Relaxed structures: amorphous Be0.8Zr0.2O1.2 on GaN

The learned potential PET-MAD made the insulator by melting and quenching. DFT then relaxed each cell, the stacks only partly.

A periodic stack with two interfaces, and hydrogen caps where the channel is cut (Be52Ga120H18N120O87Zr13), relaxed in r2SCAN:
410
Lattice="9.5674 5.5237 0 -9.5674 5.5237 0 0 0 44.8249" pbc="T T T"
Ga -1.63 2.812 -0.002
Ga 3.132 5.493 -0.004
Ga 1.499 8.315 0.048
Ga 1.531 2.753 0.059
Ga 4.782 2.786 0.115
Ga -1.633 8.251 0.101
Ga -0.018 11.035 0.134
N -3.215 1.867 0.609
N -4.787 4.604 0.579
N -1.584 4.644 0.605
N 7.893 4.616 0.585
N -6.409 7.333 0.588
N 3.127 7.359 0.596
N -0.068 1.855 0.67
N 1.551 4.588 0.669
N 4.758 4.647 0.653
N -3.24 7.322 0.679
N -0.039 7.371 0.748
N 1.572 10.137 0.737
Ga -3.192 1.844 2.571
Ga -0.012 1.85 2.612
Ga -7.969 4.601 2.636
Ga -4.78 4.607 2.554
Ga -1.591 4.616 2.567
Ga 1.586 4.607 2.599
Ga 4.783 4.619 2.596
Ga 7.953 4.606 2.577
Ga -3.195 7.348 2.609
Ga -6.384 7.352 2.575
Ga 0 7.362 2.636
Ga 3.179 7.364 2.569
N 0 0 3.237
N -4.784 2.762 3.237
N -1.595 2.762 3.237
N 1.595 2.762 3.237
N 4.784 2.762 3.237
N -6.378 5.524 3.237
N -3.189 5.524 3.237
N 0 5.524 3.237
N 3.189 5.524 3.237
N 6.378 5.524 3.237
N -1.595 8.286 3.237
N 1.595 8.286 3.237
Ga 0 0 5.194
Ga -4.784 2.762 5.194
Ga -1.595 2.762 5.194
Ga 1.595 2.762 5.194
Ga 4.784 2.762 5.194
Ga -6.378 5.524 5.194
Ga -3.189 5.524 5.194
Ga 0 5.524 5.194
Ga 3.189 5.524 5.194
Ga 6.378 5.524 5.194
Ga -1.595 8.286 5.194
Ga 1.595 8.286 5.194
N -3.189 1.841 5.835
N 0 1.841 5.835
N 3.189 1.841 5.835
N -7.973 4.603 5.835
N -4.784 4.603 5.835
N -1.595 4.603 5.835
N 1.595 4.603 5.835
N 4.784 4.603 5.835
N 7.973 4.603 5.835
N -3.189 7.365 5.835
N 0 7.365 5.835
N 3.189 7.365 5.835
Ga -3.189 1.841 7.792
Ga 0 1.841 7.792
Ga 3.189 1.841 7.792
Ga -7.973 4.603 7.792
Ga -4.784 4.603 7.792
Ga -1.595 4.603 7.792
Ga 1.595 4.603 7.792
Ga 4.784 4.603 7.792
Ga 7.973 4.603 7.792
Ga -3.189 7.365 7.792
Ga 0 7.365 7.792
Ga 3.189 7.365 7.792
N 0 0 8.432
N -4.784 2.762 8.432
N -1.595 2.762 8.432
N 1.595 2.762 8.432
N 4.784 2.762 8.432
N -6.378 5.524 8.432
N -3.189 5.524 8.432
N 0 5.524 8.432
N 3.189 5.524 8.432
N 6.378 5.524 8.432
N -1.595 8.286 8.432
N 1.595 8.286 8.432
Ga 0 0 10.389
Ga -4.784 2.762 10.389
Ga -1.595 2.762 10.389
Ga 1.595 2.762 10.389
Ga 4.784 2.762 10.389
Ga -6.378 5.524 10.389
Ga -3.189 5.524 10.389
Ga 0 5.524 10.389
Ga 3.189 5.524 10.389
Ga 6.378 5.524 10.389
Ga -1.595 8.286 10.389
Ga 1.595 8.286 10.389
N -3.189 1.841 11.029
N 0 1.841 11.029
N 3.189 1.841 11.029
N -7.973 4.603 11.029
N -4.784 4.603 11.029
N -1.595 4.603 11.029
N 1.595 4.603 11.029
N 4.784 4.603 11.029
N 7.973 4.603 11.029
N -3.189 7.365 11.029
N 0 7.365 11.029
N 3.189 7.365 11.029
H -3.189 1.841 12.049
H 0 1.841 12.049
H 3.189 1.841 12.049
H -7.973 4.603 12.049
H -1.595 4.603 12.049
H 4.784 4.603 12.049
H -3.189 7.365 12.049
H 0 7.365 12.049
H 3.189 7.365 12.049
H -3.189 1.841 16.009
H 0 1.841 16.009
H 3.189 1.841 16.009
H -7.973 4.603 16.009
H -1.595 4.603 16.009
H 4.784 4.603 16.009
H -3.189 7.365 16.009
H 0 7.365 16.009
H 3.189 7.365 16.009
N -3.189 1.841 17.029
N 0 1.841 17.029
N 3.189 1.841 17.029
N -7.973 4.603 17.029
N -4.784 4.603 17.029
N -1.595 4.603 17.029
N 1.595 4.603 17.029
N 4.784 4.603 17.029
N 7.973 4.603 17.029
N -3.189 7.365 17.029
N 0 7.365 17.029
N 3.189 7.365 17.029
Ga 0 0 17.669
Ga -4.784 2.762 17.669
Ga -1.595 2.762 17.669
Ga 1.595 2.762 17.669
Ga 4.784 2.762 17.669
Ga -6.378 5.524 17.669
Ga -3.189 5.524 17.669
Ga 0 5.524 17.669
Ga 3.189 5.524 17.669
Ga 6.378 5.524 17.669
Ga -1.595 8.286 17.669
Ga 1.595 8.286 17.669
N 0 0 19.626
N -4.784 2.762 19.626
N -1.595 2.762 19.626
N 1.595 2.762 19.626
N 4.784 2.762 19.626
N -6.378 5.524 19.626
N -3.189 5.524 19.626
N 0 5.524 19.626
N 3.189 5.524 19.626
N 6.378 5.524 19.626
N -1.595 8.286 19.626
N 1.595 8.286 19.626
Ga -3.189 1.841 20.266
Ga 0 1.841 20.266
Ga 3.189 1.841 20.266
Ga -7.973 4.603 20.266
Ga -4.784 4.603 20.266
Ga -1.595 4.603 20.266
Ga 1.595 4.603 20.266
Ga 4.784 4.603 20.266
Ga 7.973 4.603 20.266
Ga -3.189 7.365 20.266
Ga 0 7.365 20.266
Ga 3.189 7.365 20.266
N -3.189 1.841 22.223
N 0 1.841 22.223
N 3.189 1.841 22.223
N -7.973 4.603 22.223
N -4.784 4.603 22.223
N -1.595 4.603 22.223
N 1.595 4.603 22.223
N 4.784 4.603 22.223
N 7.973 4.603 22.223
N -3.189 7.365 22.223
N 0 7.365 22.223
N 3.189 7.365 22.223
Ga 0 0 22.863
Ga -4.784 2.762 22.863
Ga -1.595 2.762 22.863
Ga 1.595 2.762 22.863
Ga 4.784 2.762 22.863
Ga -6.378 5.524 22.863
Ga -3.189 5.524 22.863
Ga 0 5.524 22.863
Ga 3.189 5.524 22.863
Ga 6.378 5.524 22.863
Ga -1.595 8.286 22.863
Ga 1.595 8.286 22.863
N 0 0 24.82
N -4.784 2.762 24.82
N -1.595 2.762 24.82
N 1.595 2.762 24.82
N 4.784 2.762 24.82
N -6.378 5.524 24.82
N -3.189 5.524 24.82
N 0 5.524 24.82
N 3.189 5.524 24.82
N 6.378 5.524 24.82
N -1.595 8.286 24.82
N 1.595 8.286 24.82
Ga 4.787 4.598 25.448
Ga 6.382 7.361 25.419
Ga 1.595 10.123 25.446
Ga 0.016 1.836 25.458
Ga -4.79 4.609 25.461
Ga -1.593 4.609 25.472
Ga 1.594 4.614 25.464
Ga -6.359 7.368 25.466
Ga -3.185 7.37 25.483
Ga 0.001 7.358 25.506
Ga 3.194 7.362 25.482
Ga -1.592 10.123 25.461
N -3.143 1.829 27.333
N 0.088 1.836 27.428
N -4.804 4.619 27.409
N -1.589 4.592 27.434
N 1.618 4.638 27.406
N 4.831 4.599 27.368
N -6.293 7.384 27.411
N -3.139 7.365 27.435
N -1.565 10.122 27.41
N 1.6 10.105 27.363
N 0.026 7.328 27.493
N 3.239 7.353 27.46
Ga -1.553 2.724 27.942
Ga -4.72 2.771 28.003
Ga 1.693 2.81 27.999
Ga -6.404 5.538 28.025
Ga -3.199 5.525 28.044
Ga 6.408 5.526 27.976
Ga 0.034 11.027 28.031
Ga 0.014 5.479 28.146
Ga 3.248 5.499 28.05
Ga -4.706 8.314 28.11
Ga -1.56 8.289 28.112
Ga 1.633 8.278 28.069
O -1.518 2.54 29.824
O -4.176 2.9 29.753
O 2.012 2.9 29.836
O 3.451 5.148 29.849
O -6.921 5.692 29.804
O 6.251 5.769 29.829
O 5.175 3.087 29.93
O -3.39 5.557 29.885
O 1.681 8.591 29.858
O -0.004 10.808 29.909
O 0.003 5.016 29.962
O -1.597 8.459 29.961
Be -3.085 1.882 30.273
Be 4.906 4.654 30.344
Be 2.207 1.502 30.421
Be -0.744 3.761 30.442
Be -8.03 4.638 30.386
Be -3.844 4.209 30.51
Be -1.015 9.751 30.545
Be 2.494 4.195 30.621
Zr -3.135 7.317 31.215
Be 1.513 8.273 31.359
Be 6.561 5.561 31.501
O 1.464 1.322 31.74
Zr -0.554 1.416 31.774
O 7.988 4.868 31.835
O 6.775 7.091 31.847
O -0.468 3.468 31.935
O 5.175 4.977 31.908
O 1.384 9.69 31.915
O -3.711 3.878 31.987
O -1.514 6.439 31.991
O 2.422 4.509 32.162
O -4.619 6.221 32.235
Zr 0.131 5.507 32.259
O 1.431 7.095 32.317
Be 3.848 5.37 32.726
Be -7.108 6.493 32.831
Be -4.406 4.896 32.853
O -3.564 8.302 32.91
O 3.878 6.932 33.214
O 3.308 2.11 33.381
Zr -3.946 2.443 33.42
Be 5.613 4.208 33.38
Be 1.144 10.038 33.392
Be 2.778 3.58 33.45
Be 8.26 4.801 33.461
Be -4.649 7.267 33.457
Be 2.38 7.166 33.564
O -0.647 0.948 33.657
O 4.111 4.411 34.026
O -7.415 5.524 33.961
O 6.814 5.012 34.14
O -0.109 9.485 34.125
O -4.691 4.166 34.176
O 0.177 5.322 34.266
O 1.897 3.453 34.828
Be -1.465 1.228 34.95
O -2.52 2.371 34.895
O -4.466 6.758 34.971
O 1.886 7.193 35.022
Be 0.481 3.991 35.066
Be 3.445 4.175 35.449
Be -4.437 5.167 35.45
Be 0.655 6.296 35.393
Zr -6.817 6.915 35.387
Be 0.243 8.881 35.505
Be 7.023 4.762 35.623
Be -2.073 3.626 35.751
O -0.576 3.692 36.133
O -3.091 4.675 36.148
Be 2.945 6.794 36.198
Be -4.14 7.817 36.187
O 8.147 5.779 36.261
O 1.01 1.224 36.45
O 3.857 2.872 36.38
O -5.855 5.267 36.398
O -0.707 8.021 36.363
O -3.215 9.181 36.377
O 3.337 5.315 36.45
O 1.254 9.597 36.508
Be -9.297 5.394 36.769
Be -6.608 3.896 36.876
O 0.544 5.991 36.904
O 3.659 7.977 36.911
Be -2.064 8.263 37.109
Be -2.61 5.553 37.27
O -3.116 7.011 37.35
Be -0.095 4.639 37.406
Be 0.205 7.369 37.473
Be 7.557 6.399 37.673
Be -5.989 5.72 37.919
O 6.148 5.828 38.023
Be 6.194 4.155 38.086
O 1.141 3.818 38.161
Zr 3.236 4.041 38.214
Be 1.238 9.548 38.197
O -1.55 4.958 38.318
Zr 0.658 1.916 38.417
O -1.432 2.116 38.43
O 0.18 10.804 38.431
O -6.83 4.412 38.504
O -6.88 6.988 38.505
O -1.931 9.135 38.473
Zr 4.778 7.184 38.59
O 5.065 3.233 38.726
O 3.19 6.018 38.782
Be -3.866 7.182 38.825
O 0.704 8.125 38.762
O -4.786 5.818 38.898
O -3.714 3.338 38.966
Be -2.127 3.433 39.094
Be -4.494 4.477 39.615
Be -1.887 5.492 39.78
O -2.794 6.711 40.059
Zr -0.84 9.574 40.073
Be 0.931 7.452 40.207
Zr -6.749 5.761 40.292
O 3.071 4.247 40.388
Be 3.212 5.906 40.361
O 1.112 1.86 40.491
O -1.838 4.185 40.621
O 4.677 6.652 40.669
O -5.371 4.299 40.845
O 1.181 10.181 40.94
O 8.091 5.931 40.982
O 1.932 6.596 40.964
O -0.348 7.815 40.996
O -2.695 9.319 41.171
O -5.527 7.112 41.255
Be 6.858 5.237 41.683
Zr -3.25 7.468 41.867
Zr -0.2 1.649 41.975
Zr 3.159 3.245 42.019
Be -2.161 4.232 42.139
Be 5.069 6.925 42.138
Be -5.59 3.93 42.289
Be 1.707 5.971 42.337
Be 1.326 9.986 42.527
Be -0.186 7.565 42.569
O -3.015 5.405 42.836
O -1.513 2.982 42.936
O 6.092 5.903 42.862
O 4.648 8.209 42.942
O 1.464 2.677 43.02
O -6.65 4.875 42.997
O 2.942 5.216 42.99
O 0.327 6.026 43.022
O 4.931 2.985 43.111
O -9.301 5.642 43.147
O 0.959 8.573 43.142
O -1.687 7.807 43.163
Ga -3.176 5.514 44.726
Ga 6.305 5.571 44.714
Ga -6.434 5.456 44.773
Ga 0.017 5.587 44.797
Ga 4.735 8.274 44.801

A periodic stack with two interfaces, and hydrogen caps where the channel is cut (Be52Ga120H18N120O87Zr13), relaxed in r2SCAN:
410
Lattice="9.5674 5.5237 0 -9.5674 5.5237 0 0 0 45.3504" pbc="T T T"
Ga 1.547 2.759 0.004
Ga 4.807 2.803 0.037
Ga 0.001 5.516 0.035
Ga 6.419 5.533 0.049
Ga 1.572 8.259 0.005
Ga -1.617 2.812 0.118
Ga -1.58 8.255 0.109
N 3.182 1.865 0.587
N -7.977 4.606 0.569
N -4.784 4.617 0.62
N 4.767 4.66 0.61
N 3.216 7.38 0.56
N -1.537 10.125 0.621
N -0.028 1.844 0.669
N -3.188 1.861 0.691
N 1.589 4.584 0.678
N -1.636 4.66 0.658
N 0.02 7.336 0.711
N -3.202 7.376 0.702
Ga -3.193 1.847 2.618
Ga -0.002 1.837 2.604
Ga 3.187 1.846 2.574
Ga -4.78 4.606 2.579
Ga -1.603 4.619 2.602
Ga 1.595 4.6 2.603
Ga 4.777 4.615 2.58
Ga -3.191 7.36 2.619
Ga 0.005 7.357 2.625
Ga 3.196 7.366 2.558
Ga -1.578 10.131 2.583
Ga 1.588 10.128 2.559
N 0 0 3.237
N -4.784 2.762 3.237
N -1.595 2.762 3.237
N 1.595 2.762 3.237
N 4.784 2.762 3.237
N -6.378 5.524 3.237
N -3.189 5.524 3.237
N 0 5.524 3.237
N 3.189 5.524 3.237
N 6.378 5.524 3.237
N -1.595 8.286 3.237
N 1.595 8.286 3.237
Ga 0 0 5.194
Ga -4.784 2.762 5.194
Ga -1.595 2.762 5.194
Ga 1.595 2.762 5.194
Ga 4.784 2.762 5.194
Ga -6.378 5.524 5.194
Ga -3.189 5.524 5.194
Ga 0 5.524 5.194
Ga 3.189 5.524 5.194
Ga 6.378 5.524 5.194
Ga -1.595 8.286 5.194
Ga 1.595 8.286 5.194
N -3.189 1.841 5.835
N 0 1.841 5.835
N 3.189 1.841 5.835
N -7.973 4.603 5.835
N -4.784 4.603 5.835
N -1.595 4.603 5.835
N 1.595 4.603 5.835
N 4.784 4.603 5.835
N 7.973 4.603 5.835
N -3.189 7.365 5.835
N 0 7.365 5.835
N 3.189 7.365 5.835
Ga -3.189 1.841 7.792
Ga 0 1.841 7.792
Ga 3.189 1.841 7.792
Ga -7.973 4.603 7.792
Ga -4.784 4.603 7.792
Ga -1.595 4.603 7.792
Ga 1.595 4.603 7.792
Ga 4.784 4.603 7.792
Ga 7.973 4.603 7.792
Ga -3.189 7.365 7.792
Ga 0 7.365 7.792
Ga 3.189 7.365 7.792
N 0 0 8.432
N -4.784 2.762 8.432
N -1.595 2.762 8.432
N 1.595 2.762 8.432
N 4.784 2.762 8.432
N -6.378 5.524 8.432
N -3.189 5.524 8.432
N 0 5.524 8.432
N 3.189 5.524 8.432
N 6.378 5.524 8.432
N -1.595 8.286 8.432
N 1.595 8.286 8.432
Ga 0 0 10.389
Ga -4.784 2.762 10.389
Ga -1.595 2.762 10.389
Ga 1.595 2.762 10.389
Ga 4.784 2.762 10.389
Ga -6.378 5.524 10.389
Ga -3.189 5.524 10.389
Ga 0 5.524 10.389
Ga 3.189 5.524 10.389
Ga 6.378 5.524 10.389
Ga -1.595 8.286 10.389
Ga 1.595 8.286 10.389
N -3.189 1.841 11.029
N 0 1.841 11.029
N 3.189 1.841 11.029
N -7.973 4.603 11.029
N -4.784 4.603 11.029
N -1.595 4.603 11.029
N 1.595 4.603 11.029
N 4.784 4.603 11.029
N 7.973 4.603 11.029
N -3.189 7.365 11.029
N 0 7.365 11.029
N 3.189 7.365 11.029
H -3.189 1.841 12.049
H 0 1.841 12.049
H 3.189 1.841 12.049
H -7.973 4.603 12.049
H -1.595 4.603 12.049
H 4.784 4.603 12.049
H -3.189 7.365 12.049
H 0 7.365 12.049
H 3.189 7.365 12.049
H -3.189 1.841 16.009
H 0 1.841 16.009
H 3.189 1.841 16.009
H -7.973 4.603 16.009
H -1.595 4.603 16.009
H 4.784 4.603 16.009
H -3.189 7.365 16.009
H 0 7.365 16.009
H 3.189 7.365 16.009
N -3.189 1.841 17.029
N 0 1.841 17.029
N 3.189 1.841 17.029
N -7.973 4.603 17.029
N -4.784 4.603 17.029
N -1.595 4.603 17.029
N 1.595 4.603 17.029
N 4.784 4.603 17.029
N 7.973 4.603 17.029
N -3.189 7.365 17.029
N 0 7.365 17.029
N 3.189 7.365 17.029
Ga 0 0 17.669
Ga -4.784 2.762 17.669
Ga -1.595 2.762 17.669
Ga 1.595 2.762 17.669
Ga 4.784 2.762 17.669
Ga -6.378 5.524 17.669
Ga -3.189 5.524 17.669
Ga 0 5.524 17.669
Ga 3.189 5.524 17.669
Ga 6.378 5.524 17.669
Ga -1.595 8.286 17.669
Ga 1.595 8.286 17.669
N 0 0 19.626
N -4.784 2.762 19.626
N -1.595 2.762 19.626
N 1.595 2.762 19.626
N 4.784 2.762 19.626
N -6.378 5.524 19.626
N -3.189 5.524 19.626
N 0 5.524 19.626
N 3.189 5.524 19.626
N 6.378 5.524 19.626
N -1.595 8.286 19.626
N 1.595 8.286 19.626
Ga -3.189 1.841 20.266
Ga 0 1.841 20.266
Ga 3.189 1.841 20.266
Ga -7.973 4.603 20.266
Ga -4.784 4.603 20.266
Ga -1.595 4.603 20.266
Ga 1.595 4.603 20.266
Ga 4.784 4.603 20.266
Ga 7.973 4.603 20.266
Ga -3.189 7.365 20.266
Ga 0 7.365 20.266
Ga 3.189 7.365 20.266
N -3.189 1.841 22.223
N 0 1.841 22.223
N 3.189 1.841 22.223
N -7.973 4.603 22.223
N -4.784 4.603 22.223
N -1.595 4.603 22.223
N 1.595 4.603 22.223
N 4.784 4.603 22.223
N 7.973 4.603 22.223
N -3.189 7.365 22.223
N 0 7.365 22.223
N 3.189 7.365 22.223
Ga 0 0 22.863
Ga -4.784 2.762 22.863
Ga -1.595 2.762 22.863
Ga 1.595 2.762 22.863
Ga 4.784 2.762 22.863
Ga -6.378 5.524 22.863
Ga -3.189 5.524 22.863
Ga 0 5.524 22.863
Ga 3.189 5.524 22.863
Ga 6.378 5.524 22.863
Ga -1.595 8.286 22.863
Ga 1.595 8.286 22.863
N 0 0 24.82
N -4.784 2.762 24.82
N -1.595 2.762 24.82
N 1.595 2.762 24.82
N 4.784 2.762 24.82
N -6.378 5.524 24.82
N -3.189 5.524 24.82
N 0 5.524 24.82
N 3.189 5.524 24.82
N 6.378 5.524 24.82
N -1.595 8.286 24.82
N 1.595 8.286 24.82
Ga 0.002 1.846 25.449
Ga -6.383 7.361 25.44
Ga 1.606 10.115 25.432
Ga -3.196 1.848 25.458
Ga -4.779 4.608 25.46
Ga -1.598 4.601 25.474
Ga 1.608 4.598 25.523
Ga 4.781 4.606 25.484
Ga 7.966 4.605 25.456
Ga -3.192 7.364 25.477
Ga 0.001 7.359 25.489
Ga 3.182 7.362 25.486
N 1.63 10.078 27.343
N -0.009 1.822 27.384
N -4.762 4.624 27.392
N -1.606 4.58 27.412
N 7.957 4.609 27.405
N -6.39 7.339 27.352
N 3.159 7.351 27.442
N 6.335 7.383 27.393
N 1.65 4.566 27.528
N 4.795 4.594 27.452
N -0.018 7.331 27.463
N -3.2 7.374 27.45
Ga 0.033 11.012 27.929
Ga -1.605 2.724 28.021
Ga 4.725 2.733 28.011
Ga -4.814 2.793 28.038
Ga -6.369 5.512 28.002
Ga -1.601 8.295 28.048
Ga 1.58 2.671 28.102
Ga -3.187 5.525 28.078
Ga 0.005 5.464 28.111
Ga 6.374 5.558 28.052
Ga 1.566 8.283 28.084
Ga 3.248 5.538 28.17
O 0.37 10.772 29.699
O -5.168 3.072 29.828
O -6.438 5.456 29.845
O 1.773 2.095 29.851
O -1.641 2.557 29.862
O 4.497 2.672 29.881
O -0.155 5.102 29.881
O 6.41 5.837 29.883
O -1.652 8.48 29.925
O -3.119 5.574 29.95
O 3.655 5.843 30.012
O 1.406 8.203 29.991
Be -7.891 6.013 30.355
Be -1.977 1.16 30.528
Be 3.031 2.649 30.537
Be -5.651 4.373 30.55
Be 5.155 5.722 30.826
Zr -1.711 4.495 30.865
Zr 3.058 7.549 31.102
Zr -3.387 8.208 31.122
Zr -0.083 9.343 31.11
O 8.308 5.795 31.615
O 5.231 4.357 31.803
O -8.158 5.501 31.92
O 2.764 3.176 31.955
O -6.096 3.856 31.963
O 4.9 6.822 32.073
O -2.419 2.957 32.315
Be 0.099 0.69 32.545
O -1.253 5.65 32.468
O -1.841 8.879 32.464
O 2.321 6.27 32.621
O -3.661 6.999 32.62
Be -3.741 2.343 32.81
Be 7.662 4.965 32.825
O 0.712 8.251 32.772
O 0.233 2.255 32.869
Be -6.917 4.899 32.912
Be 1.656 2.821 32.976
Zr 3.608 4.783 32.973
Be -1.157 2.854 33.233
Be 1.644 7.275 33.585
O -0.432 10.663 33.725
O -5.881 5.888 33.78
Be -4.447 6.323 33.767
Zr -1.686 6.942 33.822
O 6.77 5.649 33.981
Be 0.42 9.348 34.02
O 2.298 3.545 34.275
O 1.909 9.83 34.324
O -3.991 2.408 34.478
Be 5.492 6.325 34.475
O -1.393 3.394 34.627
Be 8.061 5.44 34.772
O 4.175 5.574 34.775
O -3.347 6.229 34.924
Be -6.653 5.391 35.058
O -0.379 5.807 35.113
O 2 7.326 35.132
O -0.48 8.345 35.092
Be -2.744 3.101 35.196
Be -0.444 4.304 35.405
Be 2.142 8.999 35.683
Be 0.43 7.02 35.778
Be -4.877 3.09 35.931
Be 3.196 6.371 35.881
O -7.422 6.477 35.994
Zr 2.243 2.932 36.147
O -5.983 4.216 36.101
O 8.204 5.164 36.21
Be -3.753 5.465 36.215
O -3.369 3.933 36.369
Be -0.594 9.333 36.437
O 0.282 3.418 36.55
O 4.203 7.323 36.722
O 1.035 9.531 36.8
O -2 1.982 36.965
O 2.619 5.183 37.014
Be -0.433 2.092 37.063
Be 7.322 5.988 37.121
O 3.95 2.973 37.219
Be -8.107 5.551 37.198
O 0.677 6.943 37.328
O -4.534 6.034 37.385
Be -2.655 3.236 37.617
Be -4.52 7.505 37.729
Be -5.623 4.909 37.787
Be 1.311 5.684 37.845
O -1.088 8.686 37.836
O 0.363 1.103 37.9
O 6.31 5.263 38.004
Be 0.626 8.391 37.983
Zr 4.342 4.78 38.234
Be 4.15 7.773 38.201
O -3.398 8.242 38.447
O -7.068 5.428 38.508
Be -1.965 7.573 38.496
O -4.912 3.654 38.58
Be -2.387 9.554 38.592
O -2.169 3.602 39.041
Be 1.225 0.894 39.19
O 0.888 4.986 39.177
O 4.017 6.61 39.207
O 1.41 8.611 39.36
Be -3.796 3.83 39.704
Be -7.443 4.456 39.749
O -1.59 6.864 39.79
O 1.446 2.196 40.028
O 3.774 3.954 39.969
Zr -0.327 3.456 40.121
O -1.818 9.707 40.063
O -8.78 5.373 40.433
Be 1.506 5.431 40.529
Be -2.254 5.691 40.537
Be 4.725 6.844 40.525
O -3.73 5.193 40.601
Be 1.004 7.898 40.627
Be -0.408 9.928 40.59
Be 2.517 3.145 40.675
Be -1.765 8.209 40.707
O -4.149 2.713 40.914
O -6.501 4.712 41.124
O 1.757 6.739 41.274
O 1.442 4.188 41.424
O -1.317 4.709 41.394
O 5.328 5.745 41.449
O -0.213 8.531 41.442
O -0.924 1.981 41.512
O -3.068 7.953 41.572
O 3.358 2.28 41.75
Zr 4.97 3.652 41.746
Zr -7.578 6.266 42.035
Zr -4.757 4.573 42.208
Zr -2.893 1.674 42.328
Be 1.943 6.688 42.809
Be -1.157 4.494 42.916
Be -0.175 8.112 42.933
Be 1.403 4.36 43.005
Be -0.202 2.062 43.055
Be -2.988 7.457 43.097
O 0.327 0.503 43.41
O -3.303 5.791 43.424
O 1.229 2.811 43.497
O -4.348 2.921 43.466
O 2.65 5.431 43.476
O -6.255 5.505 43.472
O 1.274 7.914 43.546
O -1.497 3 43.597
O 0.047 5.201 43.559
O -4.257 8.469 43.633
O 6.815 5.843 43.658
O -1.519 7.913 43.655
Ga 0.02 0.048 45.235
Ga -4.729 2.781 45.32
Ga -6.367 5.535 45.327
Ga 3.134 5.518 45.292
Ga -3.218 5.577 45.309
